Relaxed structures from a DFT study of the ligand transfer F* + SiCl4 → Cl* + SiFCl3, which hands Cl to the added Al atom (originally bonded to 5 F) on α-AlF3(01-12) with one added AlF3 unit

They can include metastable forms and reference structures, such as a clean host or a free molecule. Learned potentials proposed many of the starting structures, and made any amorphous part.

A slab (Al49Cl4F147Si), relaxed in r2SCAN+rVV10 with the first 56 atoms held:
201
Lattice="13.872 0 0 0.5614 13.8607 0 0 0 27.5" pbc="T T F"
F 6.68 0.451 6
F 13.616 0.451 6.001
F 3.353 3.916 6
F 10.285 3.914 6.001
F 6.958 7.379 6.001
F 13.898 7.383 6
F 3.633 10.847 6
F 10.57 10.849 6
F 1.965 0.369 7.363
F 8.901 0.369 7.363
F 3.991 1.794 7.396
F 10.927 1.794 7.397
F 5.574 3.834 7.363
F 12.509 3.834 7.362
F 0.663 5.26 7.395
F 7.6 5.259 7.396
F 2.246 7.3 7.363
F 9.181 7.299 7.362
F 4.272 8.725 7.396
F 11.207 8.725 7.395
F 5.854 10.765 7.363
F 12.791 10.765 7.363
F 0.944 12.19 7.396
F 7.88 12.19 7.396
Al 0.153 0.141 7.579
Al 7.089 0.141 7.579
Al 3.762 3.606 7.579
Al 10.697 3.606 7.58
Al 0.434 7.072 7.579
Al 7.37 7.071 7.579
Al 4.042 10.536 7.579
Al 10.978 10.537 7.579
Al 3.605 0.18 7.966
Al 10.541 0.18 7.967
Al 0.277 3.646 7.966
Al 7.214 3.645 7.967
Al 3.886 7.111 7.966
Al 10.822 7.111 7.965
Al 0.559 10.576 7.966
Al 7.494 10.576 7.966
F 6.93 1.913 8.076
F 13.866 1.913 8.076
F 2.002 3.298 8.083
F 8.938 3.297 8.086
F 3.603 5.378 8.076
F 10.539 5.378 8.075
F 5.611 6.763 8.085
F 12.546 6.763 8.082
F 7.211 8.843 8.075
F 14.147 8.843 8.077
F 2.283 10.227 8.084
F 9.219 10.228 8.083
F 3.883 12.308 8.076
F 10.819 12.308 8.077
F 5.891 13.693 8.084
F 12.827 13.693 8.084
F 11.038 3.352 9.424
F 0.812 6.845 9.406
F 7.742 6.802 9.422
F 4.417 10.251 9.417
F 11.351 10.273 9.43
F 4.09 3.347 9.457
F 8.03 13.748 9.452
F 1.085 13.781 9.456
F 3.308 0.623 9.605
F 10.252 0.603 9.623
F 6.95 4.049 9.627
F 13.881 4.019 9.609
F 3.557 7.53 9.612
F 10.497 7.541 9.61
F 7.181 10.992 9.618
F 14.118 10.953 9.624
F 4.567 12.385 10.831
F 5.485 0.595 10.897
F 12.411 0.615 10.932
F 4.259 5.465 10.877
F 11.198 5.494 10.889
F 5.718 7.516 10.863
F 12.653 7.592 10.883
F 7.868 8.938 10.889
F 2.404 10.968 10.889
F 9.34 10.996 10.894
F 11.51 12.411 10.887
F 7.649 2.002 10.959
F 9.071 4.088 10.974
F 0.947 8.936 10.966
F 0.686 2.024 11.085
F 2.119 4.056 11.075
Al 0.529 7.215 11.128
Al 7.466 7.197 11.137
Al 4.157 10.655 11.132
Al 11.094 10.681 11.149
Al 0.287 0.254 11.215
Al 7.23 0.266 11.203
Al 3.902 3.723 11.21
Al 10.808 3.743 11.153
Al 3.765 0.256 11.306
Al 0.368 3.777 11.344
Al 4.003 7.189 11.34
Al 10.939 7.228 11.343
Al 10.694 0.283 11.364
Al 7.355 3.733 11.386
F 13.938 5.544 11.433
Al 0.689 10.665 11.378
Al 7.626 10.666 11.356
F 12.506 3.373 11.509
F 3.507 2.006 11.643
F 10.406 2.045 11.629
F 5.629 3.358 11.562
F 7.077 5.501 11.614
F 2.244 6.861 11.595
F 9.186 6.889 11.608
F 3.765 8.957 11.611
F 10.677 8.988 11.618
F 5.87 10.34 11.617
F 12.804 10.337 11.634
F 7.38 12.421 11.633
F 14.307 12.401 11.58
F 2.588 13.766 11.58
F 9.511 13.785 11.626
F 3.831 4.191 12.941
F 10.682 4.215 12.932
F 14.091 7.494 12.925
F 7.131 7.647 12.873
F 3.843 11.127 12.874
F 10.793 11.16 12.893
F 0.021 0.496 12.965
F 6.947 0.672 12.975
F 4.781 13.74 12.993
F 11.086 0 13.081
F 7.692 3.513 13.126
F 0.377 3.927 13.106
F 4.389 6.923 13.055
F 11.324 6.968 13.061
F 1.067 10.421 13.116
F 8.003 10.371 13.082
F 2.196 0.644 14.229
F 4.322 2.049 14.303
F 9.091 0.627 14.439
F 11.25 2.173 14.352
F 2.332 7.492 14.353
F 9.277 7.596 14.357
F 4.505 9.037 14.387
F 11.456 9.099 14.409
F 5.977 11.002 14.444
F 8.128 12.49 14.435
F 2.213 3.417 14.482
F 7.855 5.604 14.483
Al 7.536 7.327 14.522
Al 4.24 10.773 14.518
Al 11.189 10.841 14.545
F 12.94 11.04 14.488
Al 10.917 3.882 14.618
Al 0.605 7.32 14.602
F 1.295 12.504 14.586
Al 3.913 0.34 14.713
Al 0.449 0.393 14.718
Al 7.352 0.376 14.686
F 13.921 2.129 14.672
Al 3.97 3.788 14.695
F 5.715 4.084 14.66
Al 10.871 0.423 14.897
Al 0.523 3.803 14.893
Al 4.1 7.275 14.878
Al 11.017 7.365 14.881
Al 7.755 10.756 14.915
Al 7.483 3.853 14.992
F 0.865 5.588 15.015
Al 0.833 10.785 14.98
F 5.638 0.065 15.138
F 12.628 0.058 15.133
F 7.163 2.068 15.146
F 9.297 3.514 15.114
F 12.618 4.128 15.135
F 3.727 5.506 15.097
F 10.69 5.57 15.082
F 5.903 6.991 15.095
F 12.813 7.046 15.104
F 7.418 8.961 15.136
F 2.642 10.448 15.147
F 9.561 10.489 15.115
F 4.115 12.456 15.111
F 0.517 8.967 15.155
F 11.062 12.48 15.171
F 1.062 0.823 16.399
F 3.48 0.851 16.366
F 3.574 3.274 16.41
F 3.77 7.725 16.448
F 10.629 0.936 16.468
F 10.711 7.765 16.468
F 7.447 11.094 16.517
F 1.027 3.375 16.575
F 7.36 4.262 16.603
F 0.537 11.092 16.587
Al 2.284 2.079 16.972
Cl 8.531 13.834 17.143
Cl 5.818 2.122 18.39
Cl 5.568 12.765 18.352
Si 6.482 0.242 18.582
F 2.337 2.027 18.6
Cl 7.99 13.823 20.33

A slab (Al49Cl4F147Si), relaxed in r2SCAN+rVV10 with the first 56 atoms held:
201
Lattice="13.872 0 0 0.5614 13.8607 0 0 0 27.5" pbc="T T F"
F 6.68 0.451 6
F 13.616 0.451 6.001
F 3.353 3.916 6
F 10.285 3.914 6.001
F 6.958 7.379 6.001
F 13.898 7.383 6
F 3.633 10.847 6
F 10.57 10.849 6
F 1.965 0.369 7.363
F 8.901 0.369 7.363
F 3.991 1.794 7.396
F 10.927 1.794 7.397
F 5.574 3.834 7.363
F 12.509 3.834 7.362
F 0.663 5.26 7.395
F 7.6 5.259 7.396
F 2.246 7.3 7.363
F 9.181 7.299 7.362
F 4.272 8.725 7.396
F 11.207 8.725 7.395
F 5.854 10.765 7.363
F 12.791 10.765 7.363
F 0.944 12.19 7.396
F 7.88 12.19 7.396
Al 0.153 0.141 7.579
Al 7.089 0.141 7.579
Al 3.762 3.606 7.579
Al 10.697 3.606 7.58
Al 0.434 7.072 7.579
Al 7.37 7.071 7.579
Al 4.042 10.536 7.579
Al 10.978 10.537 7.579
Al 3.605 0.18 7.966
Al 10.541 0.18 7.967
Al 0.277 3.646 7.966
Al 7.214 3.645 7.967
Al 3.886 7.111 7.966
Al 10.822 7.111 7.965
Al 0.559 10.576 7.966
Al 7.494 10.576 7.966
F 6.93 1.913 8.076
F 13.866 1.913 8.076
F 2.002 3.298 8.083
F 8.938 3.297 8.086
F 3.603 5.378 8.076
F 10.539 5.378 8.075
F 5.611 6.763 8.085
F 12.546 6.763 8.082
F 7.211 8.843 8.075
F 14.147 8.843 8.077
F 2.283 10.227 8.084
F 9.219 10.228 8.083
F 3.883 12.308 8.076
F 10.819 12.308 8.077
F 5.891 13.693 8.084
F 12.827 13.693 8.084
F 4.099 3.345 9.448
F 0.812 6.843 9.405
F 7.741 6.807 9.426
F 4.416 10.251 9.419
F 11.352 10.272 9.427
F 8.042 13.735 9.424
F 11.025 3.364 9.455
F 1.081 13.775 9.458
F 3.291 0.619 9.602
F 10.252 0.603 9.626
F 13.868 4.025 9.604
F 6.968 4.068 9.626
F 3.561 7.53 9.612
F 10.498 7.526 9.614
F 7.178 10.995 9.617
F 14.119 10.955 9.625
F 5.475 0.59 10.847
F 4.564 12.386 10.832
F 12.409 0.61 10.938
F 7.651 2.009 10.91
F 4.267 5.466 10.88
F 11.197 5.485 10.93
F 5.72 7.523 10.866
F 12.65 7.583 10.888
F 7.867 8.944 10.898
F 2.404 10.968 10.893
F 9.338 10.997 10.886
F 11.503 12.413 10.891
F 2.131 4.057 11.025
F 9.078 4.089 11.042
F 0.946 8.935 10.958
Al 7.225 0.275 11.143
F 0.694 2.016 11.062
Al 0.531 7.212 11.126
Al 7.465 7.2 11.143
Al 4.156 10.655 11.134
Al 11.093 10.677 11.143
Al 0.285 0.253 11.219
Al 3.903 3.723 11.202
Al 10.821 3.739 11.213
Al 3.759 0.257 11.302
Al 0.383 3.772 11.326
Al 4.006 7.19 11.342
Al 10.937 7.221 11.349
Al 10.692 0.284 11.371
Al 7.353 3.737 11.385
F 13.947 5.539 11.439
Al 0.689 10.663 11.379
Al 7.625 10.674 11.356
F 5.627 3.352 11.539
F 12.527 3.367 11.529
F 3.508 2.004 11.638
F 7.071 5.505 11.623
F 2.248 6.86 11.592
F 9.18 6.893 11.613
F 3.767 8.958 11.614
F 10.676 8.983 11.611
F 5.871 10.349 11.619
F 12.803 10.335 11.631
F 7.381 12.437 11.618
F 14.305 12.4 11.586
F 2.586 13.764 11.588
F 9.496 13.798 11.621
F 10.41 2.038 11.653
F 6.888 0.73 12.889
F 3.83 4.177 12.94
F 14.096 7.507 12.915
F 7.134 7.659 12.884
F 3.85 11.131 12.878
F 10.787 11.152 12.878
F 13.887 0.501 12.972
F 10.735 4.166 13.015
F 4.786 13.749 12.991
F 11.08 0.014 13.094
F 7.626 3.48 13.128
F 0.491 3.894 13.069
F 4.402 6.925 13.055
F 11.304 6.946 13.068
F 1.067 10.42 13.118
F 7.999 10.401 13.085
F 2.194 0.634 14.243
F 4.34 2.04 14.309
F 2.345 7.515 14.323
F 11.459 9.082 14.345
F 9.055 0.635 14.391
F 9.271 7.589 14.394
F 4.513 9.044 14.397
F 8.142 12.531 14.43
Al 7.32 0.408 14.534
F 11.235 2.147 14.515
F 2.239 3.372 14.505
F 7.82 5.61 14.489
Al 7.528 7.34 14.535
Al 4.246 10.778 14.523
Al 11.189 10.81 14.524
F 5.985 11.012 14.457
F 12.94 11.017 14.494
Al 0.621 7.321 14.587
F 1.268 12.51 14.597
Al 3.914 0.34 14.724
Al 0.431 0.402 14.73
F 13.908 2.14 14.676
Al 3.975 3.782 14.703
F 5.713 4.07 14.683
Al 10.93 3.878 14.754
Al 10.831 0.383 14.922
Al 0.551 3.811 14.863
Al 4.096 7.279 14.875
Al 11.03 7.365 14.874
Al 7.763 10.779 14.927
F 9.244 3.519 15.023
Al 7.472 3.845 14.998
F 12.681 4.217 14.965
F 0.919 5.596 14.983
Al 0.833 10.781 14.985
F 5.665 0.061 15.121
F 3.728 5.505 15.084
F 5.897 7.01 15.114
F 12.828 7.039 15.072
F 2.644 10.459 15.143
F 9.56 10.467 15.099
F 11.047 12.444 15.121
F 4.126 12.46 15.118
F 12.605 0.075 15.177
F 7.176 2.021 15.201
F 10.679 5.59 15.156
F 0.529 8.96 15.16
F 7.417 8.983 15.155
F 1.063 0.839 16.402
F 3.493 0.85 16.381
F 3.597 3.273 16.424
F 3.742 7.718 16.444
F 10.774 7.853 16.449
F 10.428 0.714 16.508
F 7.489 11.209 16.511
F 1.03 3.395 16.56
F 7.374 4.234 16.616
F 0.542 11.078 16.594
Al 2.289 2.095 16.97
Cl 11.117 3.304 17.345
Cl 12.905 5.994 18.111
F 2.309 2.055 18.599
Cl 9.599 5.943 18.639
Si 11.302 4.9 18.662
Cl 11.629 4.067 20.46

A slab (Al49Cl4F147Si), relaxed in r2SCAN+rVV10 with the first 56 atoms held:
201
Lattice="13.872 0 0 0.5614 13.8607 0 0 0 27.5" pbc="T T F"
F 6.68 0.451 6
F 13.616 0.451 6.001
F 3.353 3.916 6
F 10.285 3.914 6.001
F 6.958 7.379 6.001
F 13.898 7.383 6
F 3.633 10.847 6
F 10.57 10.849 6
F 1.965 0.369 7.363
F 8.901 0.369 7.363
F 3.991 1.794 7.396
F 10.927 1.794 7.397
F 5.574 3.834 7.363
F 12.509 3.834 7.362
F 0.663 5.26 7.395
F 7.6 5.259 7.396
F 2.246 7.3 7.363
F 9.181 7.299 7.362
F 4.272 8.725 7.396
F 11.207 8.725 7.395
F 5.854 10.765 7.363
F 12.791 10.765 7.363
F 0.944 12.19 7.396
F 7.88 12.19 7.396
Al 0.153 0.141 7.579
Al 7.089 0.141 7.579
Al 3.762 3.606 7.579
Al 10.697 3.606 7.58
Al 0.434 7.072 7.579
Al 7.37 7.071 7.579
Al 4.042 10.536 7.579
Al 10.978 10.537 7.579
Al 3.605 0.18 7.966
Al 10.541 0.18 7.967
Al 0.277 3.646 7.966
Al 7.214 3.645 7.967
Al 3.886 7.111 7.966
Al 10.822 7.111 7.965
Al 0.559 10.576 7.966
Al 7.494 10.576 7.966
F 6.93 1.913 8.076
F 13.866 1.913 8.076
F 2.002 3.298 8.083
F 8.938 3.297 8.086
F 3.603 5.378 8.076
F 10.539 5.378 8.075
F 5.611 6.763 8.085
F 12.546 6.763 8.082
F 7.211 8.843 8.075
F 14.147 8.843 8.077
F 2.283 10.227 8.084
F 9.219 10.228 8.083
F 3.883 12.308 8.076
F 10.819 12.308 8.077
F 5.891 13.693 8.084
F 12.827 13.693 8.084
F 4.113 3.343 9.444
F 0.812 6.844 9.407
F 7.743 6.807 9.427
F 4.417 10.252 9.419
F 11.35 10.275 9.429
F 8.042 13.734 9.424
F 11.034 3.366 9.456
F 1.08 13.772 9.455
F 3.289 0.62 9.601
F 10.251 0.6 9.626
F 13.843 4.029 9.598
F 6.954 4.067 9.625
F 3.561 7.531 9.612
F 10.502 7.524 9.617
F 7.179 10.996 9.617
F 14.118 10.953 9.625
F 5.474 0.592 10.845
F 4.562 12.387 10.831
F 12.406 0.611 10.938
F 7.644 2.011 10.906
F 4.27 5.469 10.878
F 11.199 5.488 10.942
F 5.722 7.523 10.867
F 12.653 7.585 10.89
F 7.868 8.946 10.896
F 2.404 10.97 10.891
F 9.338 11.001 10.89
F 11.501 12.414 10.898
F 0.685 2.016 11.042
F 2.131 4.055 10.973
F 9.076 4.089 11.006
F 0.947 8.936 10.964
Al 7.222 0.276 11.142
Al 0.532 7.212 11.129
Al 7.468 7.203 11.144
Al 4.155 10.657 11.134
Al 11.093 10.679 11.147
Al 0.282 0.254 11.214
Al 3.9 3.726 11.193
Al 10.817 3.742 11.213
Al 3.757 0.258 11.3
Al 0.385 3.772 11.309
Al 4.008 7.191 11.341
Al 10.69 0.285 11.374
Al 7.356 3.74 11.38
F 13.95 5.539 11.442
Al 10.941 7.225 11.357
Al 0.688 10.665 11.379
Al 7.625 10.676 11.356
F 3.508 2.007 11.632
F 10.409 2.039 11.646
F 5.627 3.366 11.563
F 12.526 3.383 11.558
F 7.078 5.506 11.625
F 2.25 6.861 11.595
F 9.184 6.896 11.618
F 3.767 8.96 11.614
F 10.677 8.987 11.614
F 12.803 10.337 11.632
F 5.87 10.35 11.618
F 7.378 12.439 11.619
F 14.304 12.402 11.583
F 2.584 13.768 11.586
F 9.493 13.802 11.622
F 6.886 0.733 12.888
F 3.78 4.181 12.926
F 14.093 7.504 12.921
F 7.138 7.665 12.883
F 3.847 11.133 12.877
F 10.787 11.149 12.886
F 13.887 0.507 12.967
F 0.563 3.873 13.04
F 10.67 4.161 13.009
F 4.786 13.75 12.989
F 11.07 0.018 13.098
F 7.678 3.478 13.119
F 4.403 6.929 13.055
F 11.316 6.97 13.079
F 1.069 10.43 13.117
F 7.998 10.404 13.086
F 2.193 0.637 14.233
F 4.349 2.042 14.298
F 2.347 7.52 14.332
F 9.05 0.64 14.41
F 9.276 7.607 14.403
F 4.512 9.048 14.4
F 11.464 9.092 14.394
F 5.981 11.018 14.449
F 8.136 12.536 14.432
Al 7.315 0.413 14.533
F 11.221 2.156 14.493
F 2.248 3.339 14.525
F 7.837 5.615 14.474
Al 7.535 7.345 14.533
Al 4.242 10.782 14.523
Al 11.188 10.824 14.536
F 12.938 11.035 14.486
F 5.716 4.078 14.585
Al 0.621 7.326 14.592
F 1.268 12.52 14.601
Al 3.912 0.346 14.72
Al 0.43 0.412 14.725
F 13.896 2.149 14.666
Al 3.981 3.784 14.686
Al 10.92 3.885 14.745
Al 0.558 3.814 14.832
F 12.686 4.237 14.843
Al 10.83 0.4 14.933
Al 4.101 7.28 14.875
Al 11.033 7.367 14.897
Al 7.757 10.784 14.926
Al 7.464 3.854 14.969
F 0.927 5.593 14.958
Al 0.829 10.791 14.983
F 5.664 0.067 15.126
F 9.242 3.536 15.109
F 3.734 5.504 15.075
F 10.675 5.597 15.125
F 5.904 7.009 15.109
F 12.837 7.039 15.11
F 2.641 10.468 15.146
F 9.555 10.482 15.104
F 4.125 12.467 15.118
F 11.047 12.459 15.137
F 12.604 0.086 15.174
F 7.167 2.032 15.188
F 0.526 8.971 15.15
F 7.412 8.988 15.153
F 1.064 0.864 16.392
F 3.49 0.869 16.371
F 3.619 3.291 16.419
F 3.753 7.713 16.446
F 10.446 0.756 16.517
F 1.018 3.421 16.544
F 10.761 7.814 16.481
F 7.469 11.207 16.509
F 7.262 4.255 16.575
F 0.529 11.083 16.592
Al 2.29 2.125 16.952
Cl 11.481 3.525 17.28
Cl 9.317 5.705 18.483
F 2.311 2.087 18.58
Cl 8.67 2.419 18.689
Si 10.045 3.864 18.772
Cl 11.09 3.765 20.486

A slab (Al49ClF146), relaxed in r2SCAN+rVV10 with the first 56 atoms held:
196
Lattice="13.872 0 0 0.5614 13.8607 0 0 0 27.5" pbc="T T F"
F 6.68 0.451 6
F 13.616 0.451 6.001
F 3.353 3.916 6
F 10.285 3.914 6.001
F 6.958 7.379 6.001
F 13.898 7.383 6
F 3.633 10.847 6
F 10.57 10.849 6
F 1.965 0.369 7.363
F 8.901 0.369 7.363
F 3.991 1.794 7.396
F 10.927 1.794 7.397
F 5.574 3.834 7.363
F 12.509 3.834 7.362
F 0.663 5.26 7.395
F 7.6 5.259 7.396
F 2.246 7.3 7.363
F 9.181 7.299 7.362
F 4.272 8.725 7.396
F 11.207 8.725 7.395
F 5.854 10.765 7.363
F 12.791 10.765 7.363
F 0.944 12.19 7.396
F 7.88 12.19 7.396
Al 0.153 0.141 7.579
Al 7.089 0.141 7.579
Al 3.762 3.606 7.579
Al 10.697 3.606 7.58
Al 0.434 7.072 7.579
Al 7.37 7.071 7.579
Al 4.042 10.536 7.579
Al 10.978 10.537 7.579
Al 3.605 0.18 7.966
Al 10.541 0.18 7.967
Al 0.277 3.646 7.966
Al 7.214 3.645 7.967
Al 3.886 7.111 7.966
Al 10.822 7.111 7.965
Al 0.559 10.576 7.966
Al 7.494 10.576 7.966
F 6.93 1.913 8.076
F 13.866 1.913 8.076
F 2.002 3.298 8.083
F 8.938 3.297 8.086
F 3.603 5.378 8.076
F 10.539 5.378 8.075
F 5.611 6.763 8.085
F 12.546 6.763 8.082
F 7.211 8.843 8.075
F 14.147 8.843 8.077
F 2.283 10.227 8.084
F 9.219 10.228 8.083
F 3.883 12.308 8.076
F 10.819 12.308 8.077
F 5.891 13.693 8.084
F 12.827 13.693 8.084
F 11.081 3.347 9.427
F 0.807 6.799 9.423
F 7.749 6.809 9.424
F 4.417 10.255 9.418
F 11.349 10.273 9.425
F 8.037 13.736 9.417
F 4.133 3.356 9.453
F 1.061 13.757 9.474
F 3.283 0.62 9.6
F 10.259 0.614 9.62
F 6.911 4.073 9.617
F 13.813 4.089 9.59
F 3.569 7.514 9.619
F 10.511 7.534 9.615
F 7.176 10.999 9.614
F 14.118 10.984 9.62
F 5.465 0.603 10.843
F 4.563 12.397 10.83
F 0.672 2.013 10.909
F 7.617 2.023 10.875
F 2.137 4.061 10.886
F 9.08 4.087 10.891
F 4.271 5.469 10.945
F 11.218 5.49 10.89
F 5.732 7.525 10.87
F 12.671 7.529 10.894
F 0.934 8.928 10.901
F 7.878 8.951 10.887
F 2.403 10.979 10.877
F 9.338 10.999 10.878
F 11.493 12.418 10.885
F 12.404 0.613 10.976
Al 7.211 0.284 11.133
Al 10.822 3.748 11.144
Al 0.55 7.2 11.139
Al 7.482 7.211 11.14
Al 4.154 10.669 11.133
Al 11.092 10.683 11.143
Al 3.891 3.728 11.209
Al 0.281 0.268 11.26
Al 3.751 0.264 11.304
Al 0.414 3.741 11.261
Al 10.681 0.288 11.364
Al 7.361 3.75 11.352
Al 4.021 7.208 11.355
Al 10.952 7.221 11.354
Al 0.689 10.667 11.362
Al 7.624 10.683 11.352
F 3.499 2.017 11.619
F 10.422 2.061 11.62
F 5.617 3.408 11.625
F 12.547 3.425 11.602
F 7.101 5.513 11.613
F 14.034 5.493 11.588
F 2.264 6.879 11.613
F 9.201 6.891 11.615
F 3.768 8.971 11.609
F 10.699 8.98 11.613
F 12.802 10.343 11.609
F 5.871 10.353 11.611
F 7.375 12.446 11.607
F 14.312 12.415 11.641
F 2.581 13.783 11.6
F 9.485 13.821 11.596
F 6.909 0.744 12.87
F 10.598 4.233 12.9
F 14.103 7.556 12.91
F 7.165 7.681 12.875
F 3.849 11.148 12.872
F 10.768 11.142 12.879
F 0.078 0.712 13.008
F 0.802 3.532 12.988
F 3.578 4.133 12.972
F 4.768 13.783 12.992
F 11.013 0.01 13.079
F 7.808 3.49 13.054
F 4.415 6.965 13.07
F 11.337 6.963 13.08
F 1.083 10.318 13.06
F 7.999 10.421 13.076
F 2.206 0.7 14.29
F 4.28 2.097 14.292
F 5.775 4.145 14.299
F 1.235 12.462 14.284
F 11.23 2.186 14.372
F 7.893 5.638 14.407
F 2.355 7.492 14.388
F 9.315 7.605 14.41
F 4.512 9.08 14.407
F 11.46 9.095 14.448
F 5.978 11.041 14.437
F 12.925 11.032 14.36
F 8.137 12.558 14.42
Al 7.313 0.438 14.532
F 9.05 0.655 14.452
Al 7.571 7.366 14.526
Al 4.236 10.822 14.528
Al 11.19 10.843 14.532
Al 10.904 3.887 14.563
Al 0.626 7.36 14.575
Al 3.885 0.38 14.738
Al 0.598 3.779 14.678
Al 4.07 3.844 14.696
F 12.707 4.139 14.734
Al 0.476 0.315 14.828
F 0.861 5.554 14.792
Al 10.843 0.412 14.915
Al 7.482 3.89 14.884
Al 4.146 7.327 14.898
Al 11.057 7.363 14.915
Al 0.821 10.822 14.891
Al 7.756 10.813 14.92
F 12.585 0.092 15.032
F 5.659 0.1 15.062
F 7.153 2.097 15.078
F 0.222 2.171 15.143
F 2.282 3.568 15.125
F 9.284 3.566 15.116
F 10.772 5.546 15.12
F 3.836 5.552 15.091
F 5.95 7.037 15.108
F 12.862 7.045 15.122
F 0.527 8.992 15.137
F 7.443 9.01 15.133
F 2.629 10.497 15.123
F 9.554 10.509 15.096
F 4.122 12.499 15.124
F 11.059 12.473 15.161
F 0.974 0.092 16.399
F 3.703 0.903 16.441
F 4.439 3.41 16.411
F 10.554 0.918 16.473
F 7.173 4.314 16.462
F 10.768 7.723 16.511
F 3.807 7.751 16.471
F 0.453 11.162 16.468
F 7.458 11.227 16.5
Al 4.511 2.045 17.527
F 6.052 1.485 17.573
Cl 3.357 2.461 19.184
